Relaxed structures from a DFT study of interstitial C at the metastable form of the coincidence interface of Al3Sc(111) with N-terminated wurtzite AlN(000-1)

They can include metastable forms and reference structures, such as a clean host or a free molecule. Learned potentials proposed many of the starting structures, and made any amorphous part.

A slab (Al133N52Sc27, net moment 5.7 μB), relaxed in r2SCAN with the first 42 atoms held:
212
Lattice="11.5584 0 0 -5.7792 10.0099 0 0 0 37.69" pbc="T T F"
N 8.051 0.807 13.53
N -0.331 1.564 13.531
Al 9.42 2.101 13.467
N 8.975 3.933 13.534
N 4.977 0.054 13.588
N 2.796 2.352 13.649
N 5.889 3.166 13.575
N 0.543 4.616 13.584
N 3.635 5.432 13.571
N -1.694 6.969 13.589
N 1.389 7.705 13.645
N 4.478 8.525 13.577
N -3.926 9.286 13.589
N 6.724 6.248 13.651
Al 3.196 0.533 14.184
Al 6.301 1.373 14.181
Al 0.986 2.839 14.209
Al 4.128 3.683 14.192
Al 7.207 4.435 14.203
Al -1.216 5.163 14.187
Al 1.875 5.885 14.189
Al 4.902 6.737 14.185
Al -3.457 7.501 14.184
Al -0.384 8.271 14.18
Al 2.717 9.033 14.196
Al 5.828 9.775 14.185
Al -2.169 7.077 16.733
Al -3.611 9.604 16.727
Al -0.705 9.588 16.729
Al 6.504 2.029 16.802
Al 0.692 2.117 16.83
Sc 3.564 2.085 16.826
Al 5.026 4.549 16.766
Al 7.94 4.536 16.832
Al -0.761 4.61 16.803
Al 2.16 4.64 16.764
Sc 6.538 7.043 16.824
Sc 0.753 7.132 16.829
Al 3.672 7.075 16.76
Al 2.222 9.6 16.828
Al 5.111 9.616 16.797
Sc 9.395 2.08 16.916
N 3.197 0.56 6.543
N 4.081 3.641 6.535
N 1.849 5.937 6.541
N 4.965 6.726 6.502
N -3.476 7.491 6.543
N -0.372 8.258 6.521
N 6.308 1.322 6.554
N 0.954 2.855 6.593
N 7.194 4.409 6.555
N -1.257 5.18 6.567
N 2.743 9.027 6.561
N 5.852 9.805 6.619
Al 5.027 0.025 6.837
N 9.418 2.099 6.816
Al -1.645 6.962 6.844
Al 4.573 8.498 6.846
Al 8.044 0.843 6.875
Al -0.34 1.572 6.861
Al 2.69 2.372 6.865
Al 5.874 3.063 6.859
Al 9.017 3.919 6.877
Al 0.475 4.614 6.851
Al 3.677 5.483 6.854
Al 6.685 6.227 6.853
Al 1.35 7.754 6.86
Al -3.972 9.305 6.879
N 4.938 0.047 8.811
Al 9.409 2.093 8.835
N 2.8 2.338 8.8
N 5.852 3.176 8.799
N 0.547 4.694 8.817
N 3.613 5.412 8.801
N 6.763 6.225 8.794
N -1.725 6.995 8.816
N 1.422 7.725 8.798
N 4.479 8.503 8.818
N -3.885 9.273 8.816
N 8.06 0.766 8.89
N 8.932 3.927 8.89
N -0.351 1.591 8.969
Al 6.275 1.336 9.184
Al 0.999 2.885 9.186
Al -1.245 5.202 9.196
Al 4.957 6.719 9.204
Al -0.378 8.264 9.207
Al 5.85 9.776 9.172
Al 3.201 0.551 9.297
Al 4.082 3.639 9.289
Al 7.175 4.444 9.291
Al 1.856 5.946 9.293
Al -3.467 7.489 9.296
Al 2.735 8.998 9.297
N 6.266 1.353 11.15
N 3.184 0.56 11.219
N 1.027 2.88 11.163
N 4.085 3.642 11.205
N 7.165 4.452 11.204
N -1.225 5.2 11.16
N 1.861 5.949 11.211
N 4.964 6.714 11.171
N -3.479 7.484 11.22
N -0.361 8.263 11.181
N 2.719 8.991 11.211
N 5.865 9.748 11.152
Al 8.03 0.789 11.545
Al -0.317 1.567 11.457
N 9.405 2.106 11.456
Al 4.971 0.05 11.641
Al 8.966 3.957 11.552
Al 0.534 4.645 11.644
Al -1.687 6.975 11.644
Al 4.513 8.511 11.639
Al 2.766 2.359 11.68
Al 5.865 3.14 11.658
Al 3.638 5.439 11.653
Al 6.725 6.234 11.682
Al 1.392 7.724 11.68
Al -3.935 9.283 11.658
Sc 0.756 0.441 19.228
Al 3.627 0.398 19.169
Sc 6.516 0.378 19.222
Al 9.419 0.396 19.204
Al -0.712 2.944 19.205
Al 2.158 2.946 19.172
Al 5.071 2.906 19.154
Al 7.927 2.907 19.204
Sc -2.196 5.431 19.225
Al 0.717 5.42 19.155
Sc 3.619 5.421 19.227
Al 6.493 5.392 19.173
Al -3.595 7.937 19.169
Al -0.732 7.923 19.17
Al 2.206 7.921 19.174
Al 5.072 7.934 19.152
Sc 6.501 3.746 21.55
Sc -2.157 8.756 21.55
Al 5.067 1.24 21.558
Al 7.951 1.24 21.566
Al -0.704 1.251 21.568
Al 2.18 1.252 21.562
Al -2.164 3.76 21.568
Sc 0.731 3.762 21.553
Al 3.618 3.754 21.561
Al 5.064 6.25 21.563
Al -3.606 6.254 21.563
Al -0.72 6.258 21.561
Al 2.181 6.254 21.563
Al -5.04 8.759 21.56
Al 0.732 8.751 21.562
Sc 3.63 8.751 21.552
Al 0.735 2.085 23.925
Sc 3.622 2.078 23.929
Al 6.512 2.076 23.917
Sc 9.405 2.081 23.932
Al -0.717 4.591 23.931
Al 2.175 4.586 23.922
Al 5.07 4.585 23.918
Al 7.961 4.588 23.918
Al -2.155 7.093 23.934
Sc 0.731 7.089 23.938
Al 3.625 7.087 23.919
Sc 6.517 7.091 23.93
Al -3.59 9.585 23.928
Al -0.715 9.584 23.929
Al 2.171 9.59 23.924
Al 5.07 9.59 23.923
Sc 0.738 0.409 26.278
Al 3.628 0.408 26.317
Sc 6.512 0.403 26.276
Al 9.401 0.42 26.306
Al -0.718 2.915 26.297
Al 2.165 2.918 26.288
Al 5.06 2.894 26.273
Al 7.963 2.906 26.28
Sc -2.15 5.424 26.297
Al 0.731 5.432 26.308
Sc 3.64 5.418 26.274
Al 6.53 5.432 26.276
Al -3.582 7.928 26.314
Al -0.711 7.924 26.345
Al 2.169 7.916 26.3
Al 5.074 7.925 26.293
Al -0.704 1.221 28.646
Al 7.992 1.305 28.645
Al 3.607 3.769 28.646
Sc 6.466 3.753 28.562
Al 9.347 3.751 28.646
Al 2.24 6.214 28.593
Sc 3.598 8.741 28.648
Al 2.122 1.246 28.679
Al 5.098 1.244 28.719
Sc 0.693 3.77 28.666
Al -3.549 6.251 28.729
Al 5.082 6.251 28.673
Al -5.044 8.773 28.685
Al -0.724 6.293 28.752
Sc -2.183 8.798 28.777
Al 0.718 8.782 28.755
Al 0.985 7.013 30.797
Al 9.614 2.227 30.905
Sc 3.564 2.08 30.97
Al 2.27 4.619 31.001
Al 7.984 4.572 30.953
Al 3.738 6.993 31.025
Sc 6.603 7.109 31.033
Al 5.099 9.621 30.998
Al 0.717 2.049 31.061
Sc 6.732 2.005 31.141
Al 5.05 4.559 31.103
Al -3.808 9.722 31.135

A slab (Al133CN52Sc27, net moment 6.4 μB), relaxed in r2SCAN with the first 42 atoms held:
213
Lattice="11.5584 0 0 -5.7792 10.0099 0 0 0 37.69" pbc="T T F"
N 8.051 0.807 13.53
N -0.331 1.564 13.531
Al 9.42 2.101 13.467
N 8.975 3.933 13.534
N 4.977 0.054 13.588
N 2.796 2.352 13.649
N 5.889 3.166 13.575
N 0.543 4.616 13.584
N 3.635 5.432 13.571
N -1.694 6.969 13.589
N 1.389 7.705 13.645
N 4.478 8.525 13.577
N -3.926 9.286 13.589
N 6.724 6.248 13.651
Al 3.196 0.533 14.184
Al 6.301 1.373 14.181
Al 0.986 2.839 14.209
Al 4.128 3.683 14.192
Al 7.207 4.435 14.203
Al -1.216 5.163 14.187
Al 1.875 5.885 14.189
Al 4.902 6.737 14.185
Al -3.457 7.501 14.184
Al -0.384 8.271 14.18
Al 2.717 9.033 14.196
Al 5.828 9.775 14.185
Al -2.169 7.077 16.733
Al -3.611 9.604 16.727
Al -0.705 9.588 16.729
Al 6.504 2.029 16.802
Al 0.692 2.117 16.83
Sc 3.564 2.085 16.826
Al 5.026 4.549 16.766
Al 7.94 4.536 16.832
Al -0.761 4.61 16.803
Al 2.16 4.64 16.764
Sc 6.538 7.043 16.824
Sc 0.753 7.132 16.829
Al 3.672 7.075 16.76
Al 2.222 9.6 16.828
Al 5.111 9.616 16.797
Sc 9.395 2.08 16.916
N 3.197 0.56 6.543
N 4.081 3.641 6.536
N 1.849 5.937 6.541
N 4.965 6.726 6.503
N -3.476 7.491 6.543
N -0.371 8.258 6.522
N 6.308 1.321 6.555
N 0.954 2.855 6.594
N 7.194 4.409 6.557
N -1.257 5.18 6.568
N 2.743 9.027 6.561
N 5.852 9.805 6.619
Al 5.027 0.025 6.837
N 9.418 2.099 6.817
Al -1.645 6.962 6.844
Al 4.573 8.498 6.847
Al 8.044 0.843 6.876
Al -0.34 1.572 6.862
Al 2.69 2.372 6.865
Al 5.874 3.063 6.859
Al 9.017 3.919 6.878
Al 0.475 4.614 6.851
Al 3.677 5.483 6.855
Al 6.685 6.227 6.853
Al 1.35 7.754 6.861
Al -3.972 9.305 6.88
N 4.938 0.047 8.812
Al 9.409 2.093 8.837
N 2.8 2.338 8.8
N 5.852 3.176 8.799
N 0.547 4.694 8.818
N 3.613 5.411 8.801
N 6.763 6.225 8.795
N -1.725 6.995 8.816
N 1.422 7.725 8.799
N 4.479 8.504 8.818
N -3.885 9.273 8.817
N 8.06 0.766 8.89
N 8.933 3.927 8.891
N -0.351 1.591 8.969
Al 6.275 1.336 9.184
Al 0.999 2.884 9.186
Al -1.245 5.202 9.196
Al 4.957 6.719 9.204
Al -0.378 8.264 9.207
Al 5.85 9.776 9.172
Al 3.201 0.551 9.298
Al 4.082 3.639 9.289
Al 7.175 4.444 9.291
Al 1.856 5.946 9.293
Al -3.467 7.489 9.297
Al 2.735 8.998 9.298
N 6.266 1.353 11.15
N 3.184 0.56 11.219
N 1.027 2.88 11.163
N 4.085 3.642 11.205
N 7.165 4.452 11.204
N -1.225 5.2 11.16
N 1.861 5.949 11.211
N 4.963 6.714 11.17
N -3.479 7.484 11.22
N -0.361 8.263 11.181
N 2.719 8.991 11.211
N 5.865 9.748 11.152
Al 8.03 0.789 11.546
Al -0.317 1.567 11.458
N 9.405 2.106 11.456
Al 4.971 0.05 11.642
Al 8.966 3.957 11.552
Al 0.534 4.645 11.644
Al -1.687 6.975 11.644
Al 4.513 8.511 11.639
Al 2.766 2.359 11.68
Al 5.865 3.14 11.658
Al 3.638 5.439 11.653
Al 6.725 6.234 11.682
Al 1.392 7.724 11.68
Al -3.935 9.283 11.658
Sc 0.757 0.439 19.228
Al 3.626 0.398 19.171
Sc 6.516 0.378 19.219
Al 9.421 0.396 19.203
Al -0.712 2.943 19.205
Al 2.158 2.944 19.174
Al 5.071 2.906 19.154
Al 7.928 2.908 19.205
Sc -2.197 5.431 19.227
Al 0.717 5.418 19.152
Sc 3.621 5.42 19.227
Al 6.493 5.393 19.174
Al -3.596 7.937 19.173
Al -0.733 7.922 19.171
Al 2.206 7.92 19.171
Al 5.074 7.932 19.153
Sc 3.631 8.748 21.547
Al -0.704 1.248 21.566
Al 5.064 1.244 21.554
Al 7.952 1.242 21.561
Al 2.179 1.251 21.565
Sc 6.503 3.747 21.552
Al -2.165 3.761 21.57
Sc 0.73 3.761 21.553
Al 3.619 3.755 21.563
Al 5.067 6.247 21.57
Al -3.609 6.254 21.572
Al -0.723 6.256 21.557
Al 2.183 6.251 21.557
Al -5.04 8.757 21.568
Sc -2.159 8.755 21.556
Al 0.732 8.751 21.552
Al 0.735 2.08 23.926
Sc 3.628 2.075 23.936
Al 6.511 2.091 23.917
Sc 9.399 2.083 23.923
Al -0.716 4.589 23.933
Al 2.183 4.589 23.913
Al 5.077 4.58 23.926
Al 7.96 4.582 23.938
Al -2.161 7.086 23.944
Sc 0.723 7.089 23.915
Al 3.629 7.078 23.909
Al -3.594 9.584 23.945
Al -0.718 9.588 23.913
Al 2.172 9.588 23.906
Al 5.075 9.589 23.923
Sc 6.519 7.084 23.959
Sc 6.494 0.42 26.222
Sc 0.731 0.418 26.305
Al 3.624 0.401 26.34
Al 9.384 0.436 26.279
Al -0.721 2.911 26.266
Al 2.193 2.92 26.274
Al 5.084 2.914 26.299
Al 7.969 2.899 26.312
Sc -2.147 5.406 26.327
Al 0.738 5.44 26.269
Sc 3.647 5.423 26.276
Al 6.544 5.408 26.348
Al -0.732 7.929 26.324
Al 2.147 7.913 26.253
Al 5.069 7.933 26.286
Al -3.587 7.92 26.366
Al 7.947 1.205 28.582
Sc 0.72 3.77 28.604
Al 2.25 6.211 28.592
Al 0.714 8.72 28.602
Sc 3.575 8.728 28.557
Al 5.117 1.188 28.747
Al 10.821 1.192 28.689
Al 2.189 1.252 28.652
Sc 6.516 3.691 28.697
Al 3.652 3.776 28.664
Al 5.083 6.247 28.697
Al -0.693 6.328 28.658
Al 6.477 8.794 28.73
Al -2.152 3.77 28.76
Al -3.551 6.221 28.824
Sc -2.197 8.778 28.854
C -0.828 2.814 29.918
Al 0.907 7.004 30.784
Sc 3.561 2.114 30.968
Al 9.129 2.208 30.968
Al 0.711 2.296 31.024
Al 2.3 4.638 31.024
Al 3.627 7.114 31.003
Sc 1.878 9.757 31.044
Al 4.965 4.727 31.084
Sc 6.559 7.154 31.088
Al 4.849 9.635 31.079
Al -4.013 9.879 31.142
Al 7.811 4.595 31.223

A slab (Al133CN52Sc27, net moment 6.4 μB), relaxed in r2SCAN with the first 42 atoms held:
213
Lattice="11.5584 0 0 -5.7792 10.0099 0 0 0 37.69" pbc="T T F"
N 8.051 0.807 13.53
N -0.331 1.564 13.531
Al 9.42 2.101 13.467
N 8.975 3.933 13.534
N 4.977 0.054 13.588
N 2.796 2.352 13.649
N 5.889 3.166 13.575
N 0.543 4.616 13.584
N 3.635 5.432 13.571
N -1.694 6.969 13.589
N 1.389 7.705 13.645
N 4.478 8.525 13.577
N -3.926 9.286 13.589
N 6.724 6.248 13.651
Al 3.196 0.533 14.184
Al 6.301 1.373 14.181
Al 0.986 2.839 14.209
Al 4.128 3.683 14.192
Al 7.207 4.435 14.203
Al -1.216 5.163 14.187
Al 1.875 5.885 14.189
Al 4.902 6.737 14.185
Al -3.457 7.501 14.184
Al -0.384 8.271 14.18
Al 2.717 9.033 14.196
Al 5.828 9.775 14.185
Al -2.169 7.077 16.733
Al -3.611 9.604 16.727
Al -0.705 9.588 16.729
Al 6.504 2.029 16.802
Al 0.692 2.117 16.83
Sc 3.564 2.085 16.826
Al 5.026 4.549 16.766
Al 7.94 4.536 16.832
Al -0.761 4.61 16.803
Al 2.16 4.64 16.764
Sc 6.538 7.043 16.824
Sc 0.753 7.132 16.829
Al 3.672 7.075 16.76
Al 2.222 9.6 16.828
Al 5.111 9.616 16.797
Sc 9.395 2.08 16.916
N 3.197 0.561 6.544
N 4.081 3.641 6.535
N 1.849 5.937 6.541
N 4.965 6.726 6.502
N -3.476 7.491 6.544
N -0.372 8.258 6.521
N 6.308 1.322 6.554
N 0.954 2.856 6.59
N 7.194 4.409 6.556
N -1.257 5.18 6.566
N 2.743 9.027 6.562
N 5.852 9.805 6.616
Al 5.026 0.026 6.837
N 9.418 2.099 6.815
Al -1.645 6.962 6.844
Al 4.572 8.498 6.846
Al 8.044 0.843 6.875
Al -0.339 1.572 6.861
Al 2.69 2.373 6.864
Al 5.874 3.063 6.859
Al 9.017 3.92 6.876
Al 0.475 4.614 6.85
Al 3.677 5.483 6.854
Al 6.685 6.227 6.853
Al 1.35 7.754 6.86
Al -3.972 9.305 6.879
N 4.939 0.047 8.811
Al 9.409 2.093 8.835
N 2.799 2.339 8.799
N 5.852 3.176 8.799
N 0.547 4.694 8.816
N 3.613 5.412 8.801
N 6.762 6.225 8.794
N -1.725 6.995 8.815
N 1.421 7.725 8.798
N 4.48 8.504 8.817
N -3.886 9.273 8.816
N 8.06 0.767 8.89
N 8.933 3.927 8.889
N -0.351 1.591 8.967
Al 6.275 1.336 9.185
Al 0.999 2.885 9.188
Al -1.245 5.202 9.197
Al 4.957 6.719 9.205
Al -0.378 8.264 9.207
Al 5.85 9.776 9.174
Al 3.2 0.552 9.296
Al 4.082 3.639 9.289
Al 7.175 4.444 9.291
Al 1.855 5.946 9.292
Al -3.468 7.489 9.296
Al 2.735 8.998 9.296
N 3.183 0.56 11.218
N 6.266 1.353 11.15
N 1.027 2.88 11.164
N 4.085 3.642 11.205
N 7.164 4.452 11.203
N -1.225 5.2 11.16
N 1.861 5.949 11.211
N 4.963 6.714 11.171
N -3.479 7.484 11.219
N -0.361 8.263 11.181
N 2.719 8.991 11.21
N 5.865 9.748 11.152
Al 8.03 0.789 11.545
Al -0.317 1.567 11.459
N 9.405 2.106 11.456
Al 4.971 0.05 11.641
Al 8.965 3.958 11.553
Al 0.534 4.646 11.644
Al -1.688 6.975 11.644
Al 4.512 8.511 11.639
Al 2.766 2.359 11.68
Al 5.865 3.14 11.658
Al 3.638 5.439 11.653
Al 6.724 6.234 11.682
Al 1.392 7.724 11.68
Al -3.935 9.283 11.657
Sc 0.758 0.441 19.23
Al 3.627 0.399 19.169
Sc 6.517 0.377 19.22
Al 9.421 0.396 19.203
Al -0.71 2.945 19.204
Al 2.158 2.946 19.173
Al 5.069 2.906 19.153
Al 7.926 2.908 19.204
Sc -2.196 5.432 19.226
Al 0.717 5.419 19.153
Sc 3.62 5.421 19.228
Al 6.493 5.393 19.173
Al -3.596 7.937 19.17
Al -0.731 7.923 19.169
Al 2.206 7.92 19.173
Al 5.074 7.934 19.152
Sc 6.5 3.75 21.549
Sc -2.161 8.755 21.547
Al 5.062 1.243 21.553
Al 7.952 1.241 21.561
Al -0.702 1.25 21.568
Al 2.177 1.252 21.568
Al -2.162 3.762 21.567
Sc 0.732 3.76 21.554
Al 3.616 3.756 21.564
Al 5.064 6.25 21.569
Al -3.608 6.255 21.566
Al -0.72 6.257 21.559
Al 2.183 6.253 21.565
Al 0.732 8.747 21.553
Al -5.04 8.759 21.567
Sc 3.634 8.75 21.552
Al 0.734 2.079 23.941
Sc 3.617 2.079 23.933
Al 6.51 2.083 23.896
Sc 9.408 2.084 23.918
Al -0.71 4.589 23.935
Al 2.173 4.588 23.923
Al 5.068 4.584 23.927
Al 7.96 4.591 23.916
Al -2.16 7.091 23.935
Sc 0.729 7.091 23.93
Al 3.623 7.089 23.926
Sc 6.513 7.09 23.945
Al -3.603 9.588 23.945
Al -0.727 9.581 23.909
Al 2.182 9.584 23.908
Al 5.079 9.591 23.934
Sc 6.494 0.394 26.205
Al 7.942 2.915 26.237
Al 3.615 0.404 26.308
Al 9.397 0.398 26.257
Al -0.721 2.928 26.306
Al 2.169 2.912 26.301
Al 5.069 2.899 26.278
Sc -2.154 5.425 26.298
Al 0.735 5.439 26.294
Sc 3.636 5.412 26.288
Al 6.526 5.423 26.31
Al -3.596 7.93 26.323
Al -0.71 7.92 26.333
Al 2.165 7.912 26.302
Al 5.07 7.932 26.313
Sc 0.708 0.427 26.357
Al 7.939 1.208 28.422
Al 5.144 1.178 28.647
Sc 6.5 3.696 28.637
Al 9.338 3.695 28.606
Sc 0.757 3.818 28.643
Al 2.278 6.228 28.621
Al 2.173 1.259 28.714
Al 3.665 3.745 28.671
Al -3.546 6.221 28.738
Al -0.714 6.28 28.736
Al 5.1 6.251 28.682
Al -5.05 8.804 28.738
Sc -2.164 8.768 28.737
Sc 3.615 8.765 28.663
Al 0.73 8.77 28.754
Al -0.779 1.349 28.987
Al 0.945 6.891 30.818
Sc 8.562 1.564 31.016
Sc 3.824 2.01 30.954
Al -1.047 3.627 30.97
Al 7.986 4.567 31.025
Al 3.699 7.025 31.037
Sc 6.602 7.129 31.026
Al 2.335 4.496 31.066
Al 5.072 4.666 31.081
Al -3.624 9.658 31.116
C -0.902 1.598 31.225
Al 1.049 2.051 31.162
Al 5.169 9.614 31.17

A slab (Al133N52Sc27, net moment 6.4 μB), relaxed in r2SCAN with the first 42 atoms held:
212
Lattice="11.5584 0 0 -5.7792 10.0099 0 0 0 37.69" pbc="T T F"
N 8.051 0.807 13.53
N -0.331 1.564 13.531
Al 9.42 2.101 13.467
N 8.975 3.933 13.534
N 4.977 0.054 13.588
N 2.796 2.352 13.649
N 5.889 3.166 13.575
N 0.543 4.616 13.584
N 3.635 5.432 13.571
N -1.694 6.969 13.589
N 1.389 7.705 13.645
N 4.478 8.525 13.577
N -3.926 9.286 13.589
N 6.724 6.248 13.651
Al 3.196 0.533 14.184
Al 6.301 1.373 14.181
Al 0.986 2.839 14.209
Al 4.128 3.683 14.192
Al 7.207 4.435 14.203
Al -1.216 5.163 14.187
Al 1.875 5.885 14.189
Al 4.902 6.737 14.185
Al -3.457 7.501 14.184
Al -0.384 8.271 14.18
Al 2.717 9.033 14.196
Al 5.828 9.775 14.185
Al -2.169 7.077 16.733
Al -3.611 9.604 16.727
Al -0.705 9.588 16.729
Al 6.504 2.029 16.802
Al 0.692 2.117 16.83
Sc 3.564 2.085 16.826
Al 5.026 4.549 16.766
Al 7.94 4.536 16.832
Al -0.761 4.61 16.803
Al 2.16 4.64 16.764
Sc 6.538 7.043 16.824
Sc 0.753 7.132 16.829
Al 3.672 7.075 16.76
Al 2.222 9.6 16.828
Al 5.111 9.616 16.797
Sc 9.395 2.08 16.916
N 3.197 0.56 6.543
N 4.081 3.641 6.536
N 1.849 5.937 6.541
N 4.964 6.726 6.502
N -3.476 7.491 6.543
N -0.372 8.258 6.521
N 6.308 1.322 6.554
N 0.954 2.856 6.592
N 7.194 4.409 6.555
N -1.257 5.18 6.566
N 2.742 9.027 6.56
N 5.851 9.805 6.618
Al 5.026 0.026 6.837
N 9.418 2.099 6.816
Al -1.645 6.962 6.844
Al 4.573 8.498 6.846
Al 8.044 0.843 6.875
Al -0.339 1.572 6.862
Al 2.689 2.372 6.864
Al 5.874 3.063 6.859
Al 9.016 3.919 6.877
Al 0.475 4.614 6.851
Al 3.677 5.484 6.854
Al 6.685 6.227 6.852
Al 1.35 7.754 6.86
Al -3.972 9.305 6.879
N 4.938 0.047 8.811
Al 9.409 2.093 8.835
N 2.8 2.338 8.799
N 5.852 3.176 8.799
N 0.547 4.694 8.817
N 3.613 5.412 8.801
N 6.763 6.225 8.794
N -1.725 6.995 8.815
N 1.422 7.725 8.798
N 4.479 8.504 8.817
N -3.885 9.273 8.816
N 8.06 0.766 8.89
N 8.933 3.927 8.889
N -0.351 1.591 8.967
Al 6.275 1.336 9.184
Al 0.999 2.884 9.185
Al -1.245 5.202 9.197
Al 4.957 6.719 9.204
Al -0.378 8.264 9.207
Al 5.85 9.776 9.172
Al 3.201 0.551 9.297
Al 4.082 3.639 9.289
Al 7.175 4.444 9.291
Al 1.856 5.946 9.293
Al -3.468 7.489 9.296
Al 2.735 8.998 9.297
N 6.266 1.353 11.15
N 3.183 0.56 11.219
N 1.027 2.88 11.163
N 4.085 3.642 11.205
N 7.165 4.452 11.204
N -1.225 5.2 11.16
N 1.861 5.949 11.211
N 4.964 6.714 11.17
N -3.479 7.484 11.22
N -0.361 8.263 11.181
N 2.719 8.991 11.211
N 5.865 9.748 11.152
Al 8.03 0.79 11.545
Al -0.317 1.567 11.459
N 9.405 2.106 11.456
Al 4.971 0.05 11.641
Al 8.966 3.957 11.553
Al 0.534 4.645 11.644
Al -1.688 6.975 11.644
Al 4.513 8.511 11.639
Al 2.766 2.359 11.68
Al 5.865 3.14 11.658
Al 3.638 5.439 11.653
Al 6.725 6.234 11.682
Al 1.392 7.724 11.68
Al -3.935 9.283 11.658
Sc 0.757 0.441 19.227
Al 3.628 0.398 19.169
Sc 6.517 0.377 19.221
Al 9.42 0.395 19.204
Al -0.712 2.943 19.204
Al 2.159 2.945 19.172
Al 5.071 2.905 19.154
Al 7.925 2.907 19.204
Sc -2.196 5.43 19.226
Al 0.717 5.418 19.152
Sc 3.62 5.42 19.227
Al 6.494 5.393 19.173
Al -3.597 7.935 19.172
Al -0.732 7.923 19.17
Al 2.206 7.921 19.173
Al 5.073 7.933 19.152
Sc 0.731 3.76 21.549
Al -0.704 1.249 21.567
Al 5.067 1.239 21.556
Al 7.951 1.239 21.568
Al 2.18 1.253 21.56
Sc 6.501 3.744 21.553
Al -2.165 3.758 21.569
Al 3.618 3.753 21.56
Al 5.066 6.249 21.564
Al -3.608 6.252 21.564
Al -0.719 6.257 21.559
Al 2.183 6.253 21.562
Al -5.041 8.759 21.562
Sc -2.16 8.756 21.552
Al 0.734 8.751 21.56
Sc 3.631 8.751 21.552
Al 0.734 2.08 23.924
Sc 3.623 2.077 23.923
Al 6.511 2.078 23.924
Sc 9.401 2.081 23.927
Al -0.713 4.59 23.924
Al 2.178 4.586 23.915
Al 5.069 4.577 23.92
Al 7.953 4.58 23.926
Al -2.155 7.089 23.93
Sc 0.733 7.091 23.93
Al 3.622 7.084 23.918
Sc 6.514 7.084 23.935
Al -3.597 9.589 23.93
Al -0.714 9.585 23.931
Al 2.174 9.588 23.925
Al 5.066 9.587 23.929
Sc 0.729 0.416 26.294
Al 3.63 0.412 26.32
Sc 6.515 0.397 26.28
Al 9.394 0.422 26.301
Al -0.708 2.922 26.276
Al 2.185 2.911 26.279
Al 5.075 2.899 26.29
Al 7.952 2.906 26.295
Sc -2.155 5.42 26.281
Al 0.734 5.43 26.282
Sc 3.631 5.407 26.267
Al 6.521 5.412 26.302
Al -3.583 7.931 26.305
Al -0.706 7.92 26.334
Al 2.167 7.909 26.306
Al 5.073 7.919 26.294
Al -2.161 3.754 28.646
Sc 0.744 3.762 28.604
Al 2.248 6.237 28.621
Sc 3.627 8.774 28.634
Al 2.147 1.242 28.688
Al 5.105 1.208 28.672
Al 7.928 1.22 28.68
Al -0.712 1.257 28.679
Al 3.657 3.745 28.656
Sc 6.522 3.727 28.674
Al 5.055 6.241 28.66
Al -3.592 6.275 28.673
Al -0.727 6.254 28.686
Al -5.046 8.791 28.684
Al 0.725 8.716 28.792
Sc -2.173 8.779 28.756
Al 8.127 4.756 30.936
Al 0.836 6.767 30.875
Sc 3.676 2.032 30.963
Sc 9.371 2.135 30.965
Al 2.288 4.486 31.047
Al 3.606 6.992 30.994
Sc 6.514 7.154 30.992
Al 5.109 9.669 31.019
Al 0.729 2.136 31.144
Al -0.684 4.556 31.114
Al 4.993 4.674 31.051
Al -3.771 9.742 31.116
